Relaxed structures from a DFT study of these cases:
- MoO2Cl2 adsorbed on a full inhibitor layer of ethanol (bound by EtOH + OH* → C2H5O* + H2O; 3.4 per nm²) on amorphous WO3 with 4.1 OH per nm² (a model of tungsten's native oxide)
- the reaction O-H* + MoO2Cl2 → O-MoO2Cl* + HCl at a full inhibitor layer of ethanol (bound by EtOH + OH* → C2H5O* + H2O; 3.4 per nm²) on amorphous WO3 with 4.1 OH per nm² (a model of tungsten's native oxide)
- the reaction [C2H5O]* + MoO2Cl2 → Cl* + [C2H5O]MoO2Cl at a full inhibitor layer of ethanol (bound by EtOH + OH* → C2H5O* + H2O; 3.4 per nm²) on amorphous WO3 with 4.1 OH per nm² (a model of tungsten's native oxide)
- MoO2Cl2 adsorbed on a full inhibitor layer of ethanol (bound by EtOH + OH* → C2H5O* + H2O; 3.4 per nm²), less one molecule per cell, on amorphous WO3 with 4.1 OH per nm² (a model of tungsten's native oxide)
- the reaction O-H* + MoO2Cl2 → O-MoO2Cl* + HCl at a full inhibitor layer of ethanol (bound by EtOH + OH* → C2H5O* + H2O; 3.4 per nm²), less one molecule per cell, on amorphous WO3 with 4.1 OH per nm² (a model of tungsten's native oxide)
- the reaction [C2H5O]* + MoO2Cl2 → Cl* + [C2H5O]MoO2Cl at a full inhibitor layer of ethanol (bound by EtOH + OH* → C2H5O* + H2O; 3.4 per nm²), less one molecule per cell, on amorphous WO3 with 4.1 OH per nm² (a model of tungsten's native oxide)

They can include metastable forms and reference structures, such as a clean host or a free molecule. Learned potentials proposed many of the starting structures, and made any amorphous part.

A slab (C10Cl2H26MoO77W24), relaxed in r2SCAN+rVV10 with the first 41 atoms held:
140
Lattice="13 0 0 -6.5 11.2583 0 0 0 27.5" pbc="T T F"
O 9.265 6.312 6
O 4.03 7.802 6.834
O 5.083 1.396 6.901
O 6.802 7.093 6.995
W 8.525 6.497 7.505
O 9.619 2.319 7.848
W 5.19 7.299 7.954
O -4.59 11.031 8.09
O 8.461 4.839 8.161
O -3.351 7.589 8.39
W 5.209 1.922 8.495
O -0.436 8.037 8.541
O 4.078 3.421 8.591
O 6.772 2.964 8.651
O 0 2.267 8.779
O 4.562 5.848 8.786
O 1.914 5.646 9.039
W 8.707 3.062 9.056
O 5.324 8.605 9.173
O 6.236 0.538 9.312
O -2.498 9.727 9.434
O 3.776 1.086 9.534
O 7.17 6.813 9.628
W -1.751 8.041 9.59
W 3.143 4.679 9.686
W -3.952 10.958 9.659
O -5.116 9.355 10.006
O -2.032 6.262 10.066
O 8.383 1.628 10.191
O 9.856 3.882 10.182
O 2.038 3.284 10.321
W 0.402 2.379 10.407
O 1.269 0.734 10.642
W 6.707 8.163 10.662
O -0.513 4.042 10.75
W 7.045 0.512 11.014
O 11.819 1.503 11.228
O 2.555 7.682 11.188
O 1.342 10.29 11.179
O 3.686 5.254 11.291
O -0.996 8.367 11.286
O 5.67 9.816 11.258
W -1.917 4.961 11.443
O 5.258 7.296 11.637
O 5.365 0.211 11.74
O -3.498 10.408 11.768
O 9.255 5.705 12.001
O 7.747 7.851 12.192
W 5.142 11.218 12.186
O -0.988 6.121 12.445
W 3.581 7.042 12.37
O 7.261 1.678 12.525
O 3.207 1.69 12.683
O 0.57 2.548 12.687
O 3.484 10.981 12.654
O 10.696 3.759 12.828
W 3.881 0.149 12.946
W -0.701 8.169 13.201
O 1.044 8.728 13.253
W 8.766 6.76 13.359
O -2.717 7.686 13.39
O 3.642 8.454 13.549
O 2.228 6.186 13.603
O -1.366 9.715 13.639
O 6.15 11.109 13.629
O 7.207 5.876 13.998
O 4.556 5.766 14.056
O 5.281 0.95 14.234
O 7.936 0.029 14.318
W 2.355 9.767 14.336
W 6.826 1.821 14.377
W 0.68 2.979 14.365
O 6.21 3.481 14.394
O 2.32 3.731 14.456
O -3.704 10.852 14.506
O 11.242 1.864 14.617
O 8.773 2.779 14.564
O 9.666 5.401 14.577
W 10.272 3.674 14.705
O -0.572 4.181 14.764
O -0.558 7.4 14.872
O 8.241 8.136 14.875
W 2.991 5.457 15.127
O 3.955 10.532 15.227
W 6.082 5.361 15.397
O 0.611 1.562 15.482
W 11.832 0.413 15.623
W -4.65 9.758 15.602
H -2.359 7.381 15.84
O 1.772 9.093 15.777
O 4.414 4.569 16.121
O 3.131 6.966 16.146
C -1.3 7.275 16.083
O 6.674 10.316 16.088
O 7.06 1.597 16.196
O 5.976 6.853 16.222
H -1.129 6.259 16.442
O 10.533 3.684 16.538
O 7.24 4.591 16.623
O 1.983 4.767 16.693
H -0.979 9.314 16.692
H 8.561 0.349 16.811
O 3.166 2.082 16.963
O -3.764 9.562 17.038
C -0.87 8.307 17.097
O 11.406 0.858 17.209
C 8.002 1.214 17.181
H 8.703 2.045 17.304
H -0.68 3.064 17.327
H 9.6 5.75 17.259
H 8.336 6.994 17.283
H 0.165 8.156 17.395
H 4.803 8.658 17.376
C -1.487 3.755 17.579
H -1.073 4.766 17.591
C 3.205 7.233 17.556
H 3.197 9.398 17.572
Mo 2.889 3.529 17.772
C 8.731 6.12 17.799
C 7.672 5.051 17.917
H 2.189 7.152 17.948
C 3.835 8.568 17.866
H 3.813 6.428 17.983
H -1.517 8.223 17.972
H 6.601 0.05 18.329
H 8.037 4.167 18.446
H 6.795 5.434 18.442
C 7.287 0.887 18.471
H 6.716 1.746 18.826
H 9.041 6.431 18.799
H 10.432 2.42 18.869
O 1.657 3.196 18.901
C 10.906 3.398 18.913
H 3.99 8.616 18.946
H 8.018 0.611 19.233
Cl 4.622 4 19.195
H 10.185 4.149 19.235
H 0.909 4.703 19.602
H -1.298 3.355 19.657
Cl 0.447 5.885 19.912

A slab (C10ClH25MoO77W24), relaxed in r2SCAN+rVV10 with the first 41 atoms held:
138
Lattice="13 0 0 -6.5 11.2583 0 0 0 27.5" pbc="T T F"
O 9.265 6.312 6
O 4.03 7.802 6.834
O 5.083 1.396 6.901
O 6.802 7.093 6.995
W 8.525 6.497 7.505
O 9.619 2.319 7.848
W 5.19 7.299 7.954
O -4.59 11.031 8.09
O 8.461 4.839 8.161
O -3.351 7.589 8.39
W 5.209 1.922 8.495
O -0.436 8.037 8.541
O 4.078 3.421 8.591
O 6.772 2.964 8.651
O 0 2.267 8.779
O 4.562 5.848 8.786
O 1.914 5.646 9.039
W 8.707 3.062 9.056
O 5.324 8.605 9.173
O 6.236 0.538 9.312
O -2.498 9.727 9.434
O 3.776 1.086 9.534
O 7.17 6.813 9.628
W -1.751 8.041 9.59
W 3.143 4.679 9.686
W -3.952 10.958 9.659
O -5.116 9.355 10.006
O -2.032 6.262 10.066
O 8.383 1.628 10.191
O 9.856 3.882 10.182
O 2.038 3.284 10.321
W 0.402 2.379 10.407
O 1.269 0.734 10.642
W 6.707 8.163 10.662
O -0.513 4.042 10.75
W 7.045 0.512 11.014
O 11.819 1.503 11.228
O 2.555 7.682 11.188
O 1.342 10.29 11.179
O 3.686 5.254 11.291
O -0.996 8.367 11.286
O 5.672 9.817 11.263
W -1.915 4.963 11.442
O 5.259 7.299 11.641
O 5.365 0.217 11.739
O -3.495 10.41 11.768
O 9.258 5.711 11.995
O 7.753 7.863 12.189
W 5.142 11.219 12.19
O -0.986 6.12 12.444
W 3.58 7.043 12.376
O 7.27 1.672 12.526
O 3.203 1.694 12.677
O 0.564 2.544 12.69
O 3.483 10.988 12.658
O 10.692 3.762 12.829
W 3.88 0.156 12.946
W -0.701 8.175 13.199
W 8.768 6.769 13.349
O 1.043 8.727 13.264
O -2.715 7.695 13.381
O 2.243 6.18 13.618
O 3.638 8.46 13.552
O -1.363 9.722 13.638
O 6.146 11.117 13.636
O 4.555 5.776 14.042
O 7.202 5.886 13.964
O 5.28 0.958 14.23
O 7.932 0.026 14.331
W 6.826 1.827 14.374
W 0.668 2.979 14.367
O 6.218 3.488 14.366
O 2.315 3.719 14.449
W 2.357 9.768 14.351
O -3.707 10.856 14.504
O 11.253 1.879 14.629
O 8.779 2.781 14.573
O 9.659 5.41 14.572
W 10.271 3.686 14.705
O -0.574 4.195 14.758
O -0.573 7.401 14.873
O 8.241 8.143 14.871
W 3 5.424 15.14
O 3.956 10.543 15.237
W 6.085 5.376 15.369
O 0.613 1.569 15.494
W 11.833 0.422 15.636
W -4.65 9.763 15.602
H -2.392 7.485 15.81
O 1.777 9.09 15.792
O 4.436 4.578 16.091
C -1.348 7.282 16.06
O 6.675 10.324 16.097
O 7.052 1.613 16.196
O 3.098 6.929 16.172
O 5.984 6.865 16.201
H -1.272 6.241 16.374
O 10.538 3.714 16.541
O 7.239 4.581 16.587
O 1.969 4.706 16.708
H -0.898 9.262 16.772
H 8.475 0.303 16.865
O 3.22 2.044 16.914
O -3.755 9.562 17.034
C -0.855 8.231 17.125
O 11.401 0.869 17.219
C 7.98 1.223 17.189
H 8.739 2.01 17.261
H -0.679 3.054 17.307
H 9.516 5.845 17.288
H 4.785 8.638 17.35
H 8.176 7.002 17.397
H 0.171 8.003 17.408
H -0.995 4.777 17.512
C -1.451 3.784 17.551
C 3.225 7.18 17.579
H 3.174 9.346 17.605
Mo 2.735 3.394 17.799
C 7.648 4.977 17.905
C 8.629 6.124 17.854
C 3.838 8.528 17.874
H 3.861 6.382 17.974
H 2.225 7.081 18.008
H -1.508 8.146 17.997
H 6.521 0.222 18.414
H 8.086 4.09 18.368
C 7.259 1.019 18.502
H 6.749 5.252 18.463
H 6.744 1.932 18.807
O 1.447 2.881 18.759
H 10.494 2.517 18.927
C 10.972 3.496 18.914
H 8.928 6.392 18.87
H 4.032 8.576 18.948
H 10.256 4.26 19.215
H 7.979 0.745 19.276
Cl 4.347 3.991 19.312
H -1.21 3.481 19.635

A slab (C10H26O75W24), relaxed in r2SCAN+rVV10 with the first 41 atoms held:
135
Lattice="13 0 0 -6.5 11.2583 0 0 0 27.5" pbc="T T F"
O 9.265 6.312 6
O 4.03 7.802 6.834
O 5.083 1.396 6.901
O 6.802 7.093 6.995
W 8.525 6.497 7.505
O 9.619 2.319 7.848
W 5.19 7.299 7.954
O -4.59 11.031 8.09
O 8.461 4.839 8.161
O -3.351 7.589 8.39
W 5.209 1.922 8.495
O -0.436 8.037 8.541
O 4.078 3.421 8.591
O 6.772 2.964 8.651
O 0 2.267 8.779
O 4.562 5.848 8.786
O 1.914 5.646 9.039
W 8.707 3.062 9.056
O 5.324 8.605 9.173
O 6.236 0.538 9.312
O -2.498 9.727 9.434
O 3.776 1.086 9.534
O 7.17 6.813 9.628
W -1.751 8.041 9.59
W 3.143 4.679 9.686
W -3.952 10.958 9.659
O -5.116 9.355 10.006
O -2.032 6.262 10.066
O 8.383 1.628 10.191
O 9.856 3.882 10.182
O 2.038 3.284 10.321
W 0.402 2.379 10.407
O 1.269 0.734 10.642
W 6.707 8.163 10.662
O -0.513 4.042 10.75
W 7.045 0.512 11.014
O 11.819 1.503 11.228
O 2.555 7.682 11.188
O 1.342 10.29 11.179
O 3.686 5.254 11.291
O -0.996 8.367 11.286
O 5.696 9.827 11.311
W -1.935 4.941 11.448
O 5.271 7.295 11.632
O 5.366 0.171 11.732
O -3.506 10.387 11.766
O 9.238 5.733 11.969
O 7.75 7.888 12.19
W 5.133 11.23 12.215
W 3.58 7.034 12.363
O 7.236 1.653 12.531
O -1.003 6.096 12.457
O 3.222 1.695 12.587
O 3.481 10.96 12.685
O 10.593 3.745 12.794
W 3.872 0.163 12.921
O 0.618 2.78 12.88
W -0.72 8.15 13.19
W 8.749 6.772 13.334
O 1.019 8.678 13.286
O -2.718 7.674 13.389
O 2.298 6.023 13.464
O 3.597 8.413 13.586
O -1.382 9.683 13.662
O 6.121 11.213 13.676
O 7.182 5.874 13.928
O 4.592 5.784 13.994
O 5.247 0.919 14.228
W 6.784 1.826 14.378
O 6.127 3.465 14.375
W 2.343 9.727 14.402
O 1.423 11.247 14.364
O 8.635 2.79 14.502
O -3.743 10.902 14.484
W 0.702 3.216 14.555
O 9.586 5.412 14.563
O 10.948 1.763 14.737
O 2.588 3.478 14.706
W 10.152 3.675 14.703
O -0.903 4.07 14.779
O 8.213 8.153 14.85
O -0.568 7.294 14.882
W 3.058 5.285 15.04
W 6.074 5.407 15.346
O 3.947 10.419 15.305
H 0.485 5.769 15.415
O 0.432 1.752 15.528
O 1.103 5.028 15.593
W -4.657 9.778 15.575
W 11.741 0.418 15.658
H -2.43 7.646 15.709
O 1.737 9.015 15.817
C -1.445 7.296 16.017
O 4.448 4.603 16.098
O 6.708 10.397 16.081
O 7.008 1.605 16.205
O 2.972 6.698 16.216
O 5.962 6.899 16.167
H -1.555 6.255 16.325
H 8.873 0.861 16.605
O 10.276 3.683 16.571
O 7.235 4.619 16.572
H -0.832 9.196 16.802
O -3.746 9.589 17.003
C 8.009 1.257 17.142
C -0.897 8.157 17.126
O 11.389 0.816 17.278
H -0.882 3.155 17.292
H 9.43 5.889 17.403
H 0.095 7.827 17.434
H 8.096 7.053 17.455
H 8.322 2.182 17.632
C -1.717 3.803 17.569
H -1.354 4.836 17.574
C 3.063 6.803 17.637
H 4.541 8.357 17.564
H 0.738 10.571 17.636
H 2.888 8.951 17.813
C 7.532 5.025 17.912
C 8.519 6.169 17.93
H 3.737 6.002 17.964
H 2.067 6.61 18.048
H -1.583 8.113 17.976
C 7.485 0.248 18.137
C 3.59 8.157 18.055
H 7.93 4.144 18.421
H 6.593 5.309 18.398
H 6.596 0.627 18.642
H 8.255 0.046 18.884
H 10.379 2.396 18.916
C 10.754 3.418 18.93
H 8.769 6.426 18.962
H 3.75 8.144 19.136
H 9.967 4.097 19.258
H -1.43 3.47 19.653

A slab (C8ClH21O74W24), relaxed in r2SCAN+rVV10 with the first 41 atoms held:
128
Lattice="13 0 0 -6.5 11.2583 0 0 0 27.5" pbc="T T F"
O 9.265 6.312 6
O 4.03 7.802 6.834
O 5.083 1.396 6.901
O 6.802 7.093 6.995
W 8.525 6.497 7.505
O 9.619 2.319 7.848
W 5.19 7.299 7.954
O -4.59 11.031 8.09
O 8.461 4.839 8.161
O -3.351 7.589 8.39
W 5.209 1.922 8.495
O -0.436 8.037 8.541
O 4.078 3.421 8.591
O 6.772 2.964 8.651
O 0 2.267 8.779
O 4.562 5.848 8.786
O 1.914 5.646 9.039
W 8.707 3.062 9.056
O 5.324 8.605 9.173
O 6.236 0.538 9.312
O -2.498 9.727 9.434
O 3.776 1.086 9.534
O 7.17 6.813 9.628
W -1.751 8.041 9.59
W 3.143 4.679 9.686
W -3.952 10.958 9.659
O -5.116 9.355 10.006
O -2.032 6.262 10.066
O 8.383 1.628 10.191
O 9.856 3.882 10.182
O 2.038 3.284 10.321
W 0.402 2.379 10.407
O 1.269 0.734 10.642
W 6.707 8.163 10.662
O -0.513 4.042 10.75
W 7.045 0.512 11.014
O 11.819 1.503 11.228
O 2.555 7.682 11.188
O 1.342 10.29 11.179
O 3.686 5.254 11.291
O -0.996 8.367 11.286
O 5.628 9.782 11.307
W -1.935 4.949 11.447
O 5.312 7.203 11.632
O 5.36 0.252 11.73
O -3.491 10.493 11.819
O 9.182 5.711 12.043
O 7.719 7.849 12.194
W 5.119 11.22 12.202
W 3.635 7.059 12.32
O -0.983 6.094 12.441
O 7.363 1.555 12.562
O 3.231 1.828 12.618
O 3.467 11.01 12.729
O 0.583 2.701 12.779
O 10.603 3.776 12.821
W 3.892 0.3 12.958
W -0.674 8.18 13.199
O 1.089 8.667 13.303
W 8.754 6.807 13.393
O -2.689 7.619 13.36
O 3.717 8.474 13.487
O 2.9 5.859 13.598
O 6.142 11.163 13.629
O -1.366 9.697 13.654
O 5.304 1.01 14.185
O 6.298 3.558 14.182
W 6.849 1.953 14.37
O 7.172 6.275 14.429
W 2.435 9.71 14.406
W 0.364 3.046 14.471
O 11.413 1.999 14.614
O 8.817 2.628 14.581
O 9.51 5.388 14.599
O -3.688 11.112 14.569
O 1.381 11.105 14.552
W 10.203 3.714 14.735
O -4.577 8.454 14.664
O -0.869 4.354 14.787
O -0.573 7.397 14.886
O 1.755 4.063 14.953
O 3.994 10.605 15.243
O 4.701 6.487 15.322
W 3.234 5.302 15.381
O 0.611 1.602 15.57
W -4.59 9.936 15.612
W 11.877 0.465 15.689
O 2.106 8.76 15.804
O 4.099 3.955 15.95
H -2.102 6.656 16.03
C -1.408 7.501 16.039
H -1.986 8.423 15.955
W 6.425 6.307 16.146
O 6.698 10.428 16.143
O 6.913 1.807 16.227
H -0.778 10.614 16.308
H 2.112 7.116 16.534
O 10.412 3.675 16.587
O 2.307 6.162 16.72
O 7.022 7.791 16.715
O 7.503 4.977 16.821
O -3.639 9.7 17.003
H 7.912 0.238 17.097
C 6.998 0.821 17.243
O 11.368 0.945 17.234
H -0.657 3.322 17.171
C -0.732 11.2 17.227
H 4.864 0.549 17.291
C -0.579 7.522 17.3
H 0.112 8.364 17.29
H -0.005 6.604 17.419
C -1.526 3.89 17.519
H -1.268 4.95 17.483
H 8.525 3.698 18.008
C 7.864 4.553 18.142
Cl 5.134 6 18.138
H -0.716 10.518 18.079
H 7.083 1.36 18.192
H -1.248 7.636 18.156
H 9.43 6.01 18.418
H 6.937 4.223 18.621
H 10.769 2.421 18.921
C -1.877 3.448 18.92
C 8.508 5.684 18.905
H 7.833 6.536 18.975
H 10.383 4.097 19.378
H -0.97 3.496 19.525
H 8.743 5.361 19.921

A molecule (C2ClH5MoO3), relaxed in r2SCAN+rVV10:
12
C2ClH5MoO3
C -1.182 1.298 0.365
C -1.074 -0.198 0.19
O 0.224 -0.65 0.602
H -0.468 1.812 -0.278
H -0.992 1.578 1.401
H -2.186 1.627 0.094
H -1.788 -0.73 0.823
H -1.247 -0.491 -0.85
Mo 1.798 -0.88 -0.343
O 3.077 -0.218 0.532
O 1.671 -0.062 -1.812
Cl 2.169 -3.086 -0.723

A slab (C8Cl2H22MoO77W24), relaxed in r2SCAN+rVV10 with the first 41 atoms held:
134
Lattice="13 0 0 -6.5 11.2583 0 0 0 27.5" pbc="T T F"
O 9.265 6.312 6
O 4.03 7.802 6.834
O 5.083 1.396 6.901
O 6.802 7.093 6.995
W 8.525 6.497 7.505
O 9.619 2.319 7.848
W 5.19 7.299 7.954
O -4.59 11.031 8.09
O 8.461 4.839 8.161
O -3.351 7.589 8.39
W 5.209 1.922 8.495
O -0.436 8.037 8.541
O 4.078 3.421 8.591
O 6.772 2.964 8.651
O 0 2.267 8.779
O 4.562 5.848 8.786
O 1.914 5.646 9.039
W 8.707 3.062 9.056
O 5.324 8.605 9.173
O 6.236 0.538 9.312
O -2.498 9.727 9.434
O 3.776 1.086 9.534
O 7.17 6.813 9.628
W -1.751 8.041 9.59
W 3.143 4.679 9.686
W -3.952 10.958 9.659
O -5.116 9.355 10.006
O -2.032 6.262 10.066
O 8.383 1.628 10.191
O 9.856 3.882 10.182
O 2.038 3.284 10.321
W 0.402 2.379 10.407
O 1.269 0.734 10.642
W 6.707 8.163 10.662
O -0.513 4.042 10.75
W 7.045 0.512 11.014
O 11.819 1.503 11.228
O 2.555 7.682 11.188
O 1.342 10.29 11.179
O 3.686 5.254 11.291
O -0.996 8.367 11.286
O 5.691 9.826 11.313
W -1.93 4.941 11.45
O 5.27 7.291 11.632
O 5.362 0.158 11.734
O -3.512 10.382 11.778
O 9.229 5.731 11.974
O 7.737 7.88 12.2
W 5.122 11.23 12.213
W 3.58 7.043 12.367
O 7.201 1.666 12.508
O -0.998 6.106 12.465
O 3.22 1.675 12.628
O 3.468 10.966 12.682
O 10.624 3.761 12.791
W 3.884 0.141 12.93
O 0.594 2.851 12.894
W -0.707 8.133 13.188
W 8.751 6.763 13.341
O 1.026 8.688 13.27
O -2.732 7.68 13.405
O 2.329 6.023 13.474
O 3.594 8.428 13.582
O -1.37 9.661 13.67
O 6.106 11.219 13.675
O 7.196 5.883 14.001
O 4.612 5.809 14.068
O 5.263 0.885 14.251
W 6.772 1.853 14.347
O 7.917 0.013 14.38
O 8.602 2.821 14.367
O 6.064 3.454 14.361
W 2.336 9.744 14.402
O -3.739 10.86 14.505
W 0.68 3.24 14.579
O 9.606 5.424 14.564
O 10.897 1.753 14.724
W 10.12 3.668 14.704
O 2.566 3.487 14.763
O -0.954 4.041 14.874
O -0.559 7.3 14.896
O 8.209 8.19 14.875
W 3.046 5.299 15.083
O 3.936 10.422 15.316
W 6.065 5.44 15.418
H 0.441 5.804 15.399
O 0.398 1.748 15.5
O 1.069 5.062 15.556
W -4.652 9.783 15.621
W 11.724 0.439 15.656
O 1.711 9.022 15.802
H -2.292 7.125 15.988
H -1.543 8.74 15.993
O 4.424 4.627 16.145
C -1.344 7.668 16.053
O 6.711 10.401 16.075
O 7.069 1.767 16.215
O 2.936 6.704 16.259
O 6.055 6.913 16.268
O 10.038 3.621 16.543
H 7.205 3.502 16.564
O 7.149 4.485 16.588
H 8.926 1.071 16.744
H 1.071 11.214 17.033
C 7.896 0.995 17.098
O -3.719 9.569 17.075
O 11.386 0.867 17.269
C -0.603 7.351 17.327
H -0.386 6.285 17.415
H 0.327 7.915 17.368
H -1.284 4.277 17.499
H 4.488 8.462 17.494
Cl 2.692 1.203 17.55
C 10.686 3.998 17.75
H -3.143 5.995 17.743
C 3.111 6.827 17.678
O -1.161 10.48 17.745
H 2.824 8.965 17.86
H 3.849 6.068 17.961
H 2.155 6.583 18.149
C 3.586 8.211 18.051
H -1.227 7.639 18.175
H 10.717 3.11 18.384
C 9.933 5.134 18.407
C 7.769 1.526 18.504
H 8.099 2.565 18.563
Mo -2.542 10.861 18.624
H 8.922 4.827 18.673
H 6.74 1.462 18.859
H 3.825 8.214 19.116
H 8.4 0.931 19.167
H -2.541 5.441 19.313
O 4.524 0.597 19.855
Cl -3.211 9.091 19.911

A slab (C8Cl2H22MoO77W24), relaxed in r2SCAN+rVV10 with the first 41 atoms held:
134
Lattice="13 0 0 -6.5 11.2583 0 0 0 27.5" pbc="T T F"
O 9.265 6.312 6
O 4.03 7.802 6.834
O 5.083 1.396 6.901
O 6.802 7.093 6.995
W 8.525 6.497 7.505
O 9.619 2.319 7.848
W 5.19 7.299 7.954
O -4.59 11.031 8.09
O 8.461 4.839 8.161
O -3.351 7.589 8.39
W 5.209 1.922 8.495
O -0.436 8.037 8.541
O 4.078 3.421 8.591
O 6.772 2.964 8.651
O 0 2.267 8.779
O 4.562 5.848 8.786
O 1.914 5.646 9.039
W 8.707 3.062 9.056
O 5.324 8.605 9.173
O 6.236 0.538 9.312
O -2.498 9.727 9.434
O 3.776 1.086 9.534
O 7.17 6.813 9.628
W -1.751 8.041 9.59
W 3.143 4.679 9.686
W -3.952 10.958 9.659
O -5.116 9.355 10.006
O -2.032 6.262 10.066
O 8.383 1.628 10.191
O 9.856 3.882 10.182
O 2.038 3.284 10.321
W 0.402 2.379 10.407
O 1.269 0.734 10.642
W 6.707 8.163 10.662
O -0.513 4.042 10.75
W 7.045 0.512 11.014
O 11.819 1.503 11.228
O 2.555 7.682 11.188
O 1.342 10.29 11.179
O 3.686 5.254 11.291
O -0.996 8.367 11.286
O 5.692 9.825 11.317
W -1.93 4.944 11.445
O 5.269 7.29 11.633
O 5.361 0.158 11.735
O -3.513 10.379 11.778
O 9.231 5.735 11.972
O 7.737 7.875 12.196
W 5.123 11.23 12.215
W 3.58 7.043 12.367
O 7.203 1.662 12.511
O -1.002 6.105 12.469
O 3.22 1.674 12.627
O 3.468 10.971 12.685
O 10.61 3.757 12.778
W 3.882 0.14 12.93
O 0.609 2.835 12.88
W -0.705 8.132 13.191
W 8.752 6.762 13.343
O 1.027 8.685 13.269
O -2.734 7.681 13.415
O 2.331 6.024 13.477
O 3.596 8.431 13.579
O -1.369 9.662 13.668
O 6.102 11.222 13.678
O 7.199 5.883 14.01
O 4.616 5.811 14.072
O 5.262 0.884 14.248
O 7.915 0.009 14.385
W 6.769 1.852 14.351
O 8.601 2.813 14.391
O 6.07 3.456 14.362
W 2.34 9.743 14.402
O -3.736 10.86 14.508
W 0.686 3.235 14.565
O 9.61 5.422 14.563
O 10.893 1.756 14.734
W 10.123 3.662 14.69
O 2.573 3.484 14.753
O -0.946 4.039 14.833
O -0.558 7.313 14.906
O 8.188 8.201 14.858
W 3.052 5.294 15.081
O 3.935 10.425 15.323
W 6.069 5.44 15.427
H 0.443 5.792 15.4
O 0.394 1.753 15.498
O 1.072 5.051 15.554
W -4.66 9.784 15.619
W 11.721 0.442 15.666
O 1.718 9.016 15.801
H -2.279 7.154 16.019
H -1.527 8.765 16.001
O 4.43 4.62 16.144
C -1.328 7.693 16.068
O 6.706 10.406 16.08
O 7.041 1.753 16.218
O 2.934 6.69 16.267
O 6.05 6.913 16.276
O 10.073 3.657 16.542
H 7.225 3.511 16.58
O 7.162 4.491 16.596
H 8.823 0.954 16.857
H 0.898 11.158 17.016
C 7.766 0.92 17.134
O -3.733 9.535 17.069
O 11.382 0.873 17.277
C -0.576 7.387 17.34
H -1.136 4.129 17.391
H -0.299 6.333 17.404
H 0.321 7.998 17.405
H -2.404 5.371 17.498
Cl 2.642 1.155 17.561
C -2.201 4.298 17.583
H 4.442 8.431 17.627
C 3.069 6.781 17.693
H 2.751 8.911 17.873
H 3.815 6.03 17.978
O -1.237 10.422 17.963
H 2.106 6.506 18.132
C 3.504 8.164 18.114
H -1.22 7.619 18.191
C 7.562 1.422 18.541
H 7.929 2.442 18.643
Mo -2.683 10.807 18.73
H 6.51 1.394 18.823
C 10.393 3.773 18.936
H 10.526 2.692 18.981
H 8.123 0.788 19.232
H 9.355 4.026 19.154
H 3.659 8.157 19.194
H -1.979 4.235 19.7
Cl -3.462 9.031 19.939
O 4.283 0.538 20.004

A slab (C8H22O75W24), relaxed in r2SCAN+rVV10 with the first 41 atoms held:
129
Lattice="13 0 0 -6.5 11.2583 0 0 0 27.5" pbc="T T F"
O 9.265 6.312 6
O 4.03 7.802 6.834
O 5.083 1.396 6.901
O 6.802 7.093 6.995
W 8.525 6.497 7.505
O 9.619 2.319 7.848
W 5.19 7.299 7.954
O -4.59 11.031 8.09
O 8.461 4.839 8.161
O -3.351 7.589 8.39
W 5.209 1.922 8.495
O -0.436 8.037 8.541
O 4.078 3.421 8.591
O 6.772 2.964 8.651
O 0 2.267 8.779
O 4.562 5.848 8.786
O 1.914 5.646 9.039
W 8.707 3.062 9.056
O 5.324 8.605 9.173
O 6.236 0.538 9.312
O -2.498 9.727 9.434
O 3.776 1.086 9.534
O 7.17 6.813 9.628
W -1.751 8.041 9.59
W 3.143 4.679 9.686
W -3.952 10.958 9.659
O -5.116 9.355 10.006
O -2.032 6.262 10.066
O 8.383 1.628 10.191
O 9.856 3.882 10.182
O 2.038 3.284 10.321
W 0.402 2.379 10.407
O 1.269 0.734 10.642
W 6.707 8.163 10.662
O -0.513 4.042 10.75
W 7.045 0.512 11.014
O 11.819 1.503 11.228
O 2.555 7.682 11.188
O 1.342 10.29 11.179
O 3.686 5.254 11.291
O -0.996 8.367 11.286
O 5.692 9.828 11.323
W -1.93 4.947 11.449
O 5.268 7.292 11.632
O 5.368 0.159 11.743
O -3.508 10.389 11.777
O 9.242 5.733 11.982
O 7.741 7.869 12.191
W 5.124 11.233 12.223
W 3.582 7.044 12.366
O 7.206 1.672 12.502
O -0.991 6.107 12.462
O 3.228 1.685 12.62
O 3.469 10.967 12.698
O 10.634 3.757 12.79
W 3.876 0.148 12.938
O 0.596 2.835 12.918
W -0.708 8.138 13.189
O 1.026 8.688 13.277
W 8.755 6.77 13.354
O -2.72 7.677 13.402
O 2.336 6.02 13.478
O 3.594 8.43 13.582
O -1.368 9.667 13.677
O 6.109 11.225 13.681
O 7.2 5.877 13.999
O 4.621 5.812 14.07
O 5.278 0.903 14.24
W 6.785 1.867 14.336
O 6.085 3.471 14.347
O 7.907 0.009 14.393
O 8.612 2.811 14.354
W 2.342 9.748 14.403
O -3.732 10.894 14.509
W 0.685 3.236 14.599
O 9.612 5.415 14.562
O 10.919 1.758 14.72
W 10.131 3.657 14.69
O 2.576 3.488 14.769
O 8.213 8.172 14.85
O -0.941 4.049 14.88
O -0.563 7.303 14.9
W 3.058 5.297 15.08
O 3.932 10.432 15.327
W 6.078 5.44 15.421
H 0.453 5.804 15.402
O 0.413 1.754 15.544
O 1.082 5.065 15.565
W -4.673 9.784 15.598
W 11.723 0.443 15.681
O 1.723 9.017 15.804
H -2.295 7.01 15.975
C -1.384 7.611 16.045
H -1.661 8.666 15.988
O 4.44 4.622 16.145
O 6.688 10.418 16.094
O 7.045 1.793 16.218
O 2.952 6.702 16.26
O 6.061 6.914 16.268
H -0.363 10.513 16.385
O 10.028 3.628 16.53
H 7.247 3.511 16.562
O 7.173 4.492 16.591
H 8.313 0.347 16.952
O -3.765 9.596 17.028
C 7.359 0.817 17.211
O 11.349 0.894 17.28
C -0.633 7.333 17.324
C -0.254 11.061 17.321
H -0.384 6.275 17.425
H 0.284 7.919 17.355
H 4.512 8.435 17.526
H 5.298 0.288 17.555
H -1.338 3.931 17.708
C 10.585 4.137 17.726
H -2.565 5.222 17.716
C 3.108 6.82 17.679
H 2.847 8.96 17.843
H 3.835 6.054 17.972
H 7.496 1.364 18.148
H 2.143 6.583 18.136
C 3.592 8.199 18.06
H -0.022 10.346 18.112
H -1.267 7.618 18.167
H 10.065 2.419 18.898
C 9.917 3.498 18.92
H 8.85 3.725 18.918
H 3.803 8.205 19.131
H 10.353 3.894 19.839
